Relaxed structures from a DFT study of these cases:
- solid In(C5H7O3)3 (C5H7O3 has SMILES COC(=O)C=C(C)[O-]); molecular crystal, 2 formula units per primitive cell, hypothetical packing copied from the Al analogue
- gaseous In(C5H7O3)3 (C5H7O3 has SMILES COC(=O)C=C(C)[O-]); 2 formula units per primitive cell, hypothetical packing copied from the Al analogue

They can include metastable forms, forms that only their symmetry keeps from distorting, and reference structures, such as a clean host or a free molecule. Many lattices were held, and may come from another functional.

The crystal (In(C5H7O3)3), relaxed in rev-vdW-DF2 with the lattice free:
{"group": "P-1", "cell": {"a": 5.979, "b": 10.275, "c": 15.339, "alpha": 91.45, "beta": 93.66, "gamma": 99.71}, "sites": [["C", "2i", 0.0494, 0.9901, 0.6347], ["C", "2i", 0.0894, 0.3621, 0.7382], ["C", "2i", 0.1028, 0.3086, 0.0396], ["C", "2i", 0.2072, 0.9892, 0.151], ["C", "2i", 0.2357, 0.3159, 0.8025], ["C", "2i", 0.2388, 0.7796, 0.8945], ["C", "2i", 0.2417, 0.3225, 0.5015], ["C", "2i", 0.2613, 0.6841, 0.3494], ["C", "2i", 0.3045, 0.8402, 0.6057], ["C", "2i", 0.3917, 0.109, 0.159], ["C", "2i", 0.4117, 0.2981, 0.4375], ["C", "2i", 0.4128, 0.6802, 0.0989], ["C", "2i", 0.4195, 0.8876, 0.8907], ["C", "2i", 0.4508, 0.3815, 0.8328], ["C", "2i", 0.4816, 0.8122, 0.5549], ["H", "2i", 0.0396, 0.9466, 0.4066], ["H", "2i", 0.0417, 0.0208, 0.1572], ["H", "2i", 0.0459, 0.385, 0.9987], ["H", "2i", 0.07, 0.0949, 0.3447], ["H", "2i", 0.0884, 0.3451, 0.4652], ["H", "2i", 0.137, 0.0464, 0.6927], ["H", "2i", 0.1713, 0.3515, 0.1039], ["H", "2i", 0.1729, 0.2203, 0.829], ["H", "2i", 0.1911, 0.6875, 0.4138], ["H", "2i", 0.196, 0.238, 0.5432], ["H", "2i", 0.2041, 0.9331, 0.0889], ["H", "2i", 0.2298, 0.2634, 0.0069], ["H", "2i", 0.2327, 0.9234, 0.2052], ["H", "2i", 0.242, 0.6823, 0.1211], ["H", "2i", 0.2939, 0.5843, 0.3347], ["H", "2i", 0.3138, 0.4105, 0.5434], ["H", "2i", 0.391, 0.618, 0.0381], ["H", "2i", 0.4119, 0.9733, 0.9331], ["H", "2i", 0.4169, 0.7578, 0.3481], ["H", "2i", 0.4664, 0.1182, 0.4955], ["H", "2i", 0.493, 0.7808, 0.0844], ["In", "2i", 0.3917, 0.6349, 0.7382], ["O", "2i", 0.0852, 0.799, 0.9524], ["O", "2i", 0.105, 0.7238, 0.2829], ["O", "2i", 0.1211, 0.4705, 0.6991], ["O", "2i", 0.2094, 0.669, 0.8526], ["O", "2i", 0.2177, 0.7758, 0.6684], ["O", "2i", 0.2177, 0.9485, 0.5808], ["O", "2i", 0.3561, 0.2007, 0.2135], ["O", "2i", 0.4467, 0.5054, 0.1923], ["O", "2i", 0.4479, 0.3885, 0.3798]]}

A free molecule (15 C, 21 H, 1 In and 9 O atoms), relaxed in rev-vdW-DF2:
46
pbc="F F F"
H 3.828 -0.125 2.865
H -3.942 -2.135 0.231
H -0.706 2.843 -3.065
H 3.917 -3.997 0.884
H 2.936 -3.038 -0.289
H 2.143 -3.783 1.131
H -1.77 -0.927 -3.371
H -2.642 -2.411 -3.919
H -1.059 -2.542 -3.065
H 3.259 1.334 -4.042
H 2.644 0.024 -2.964
H 3.391 1.486 -2.249
H 1.906 2.354 4.282
H 2.704 3.125 2.904
H 3.608 1.934 3.897
H -3.802 -0.474 3.216
H -3.012 -2.018 3.565
H -4.446 -1.982 2.487
H -3.626 2.506 -1.287
H -2.755 3.657 -2.353
H -2.84 3.926 -0.581
O 3.402 -2.159 1.56
O -2.76 -2.081 -1.924
O 1.507 1.781 -3.129
O 1.434 -1.312 0.879
O -1.003 -1.088 -0.93
O 1.159 0.935 -1.074
O 0.944 1.365 2.045
O -1.488 -0.636 1.946
O -1.451 1.778 0.019
C 2.491 -1.153 1.563
C -2.171 -1.57 -0.812
C 0.713 1.629 -2.037
C 2.867 -0.047 2.36
C -2.968 -1.666 0.353
C -0.528 2.301 -2.138
C 2.103 1.101 2.561
C -2.594 -1.23 1.623
C -1.498 2.357 -1.138
C 3.068 -3.317 0.765
C -1.999 -1.978 -3.146
C 2.783 1.108 -3.083
C 2.629 2.183 3.469
C -3.534 -1.449 2.781
C -2.749 3.166 -1.373
In -0.091 0.221 0.583

A free molecule (15 C, 21 H, 1 In and 9 O atoms), relaxed in rev-vdW-DF2:
46
pbc="F F F"
H 3.867 -0.271 2.881
H -4.087 -1.661 0.502
H -0.654 2.546 -3.313
H 3.599 -4.257 1.156
H 2.744 -3.284 -0.102
H 1.851 -3.848 1.344
H -1.389 -2.637 -2.836
H -1.915 -0.972 -3.233
H -2.976 -2.372 -3.654
H 3.132 0.65 -4.325
H 2.512 -0.472 -3.053
H 3.394 1.011 -2.576
H 2.197 2.493 4.068
H 3.092 3.072 2.656
H 3.851 1.871 3.753
H -3.654 0.183 3.343
H -3.023 -1.408 3.794
H -4.483 -1.297 2.756
H -2.55 4.053 -0.848
H -3.468 2.625 -1.349
H -2.591 3.592 -2.582
O 3.262 -2.334 1.697
O -2.983 -1.902 -1.683
O 1.477 1.326 -3.373
O 1.4 -1.345 0.92
O -1.087 -1.062 -0.81
O 1.209 0.753 -1.214
O 1.171 1.446 1.886
O -1.415 -0.34 2.028
O -1.264 1.895 -0.087
C 2.456 -1.246 1.617
C -2.299 -1.389 -0.627
C 0.747 1.36 -2.229
C 2.929 -0.131 2.348
C -3.06 -1.304 0.562
C -0.453 2.102 -2.34
C 2.287 1.102 2.448
C -2.593 -0.823 1.784
C -1.349 2.342 -1.299
C 2.826 -3.503 0.972
C -2.258 -1.971 -2.93
C 2.709 0.576 -3.318
C 2.91 2.188 3.287
C -3.508 -0.846 2.981
C -2.556 3.208 -1.554
In -0.005 0.282 0.552
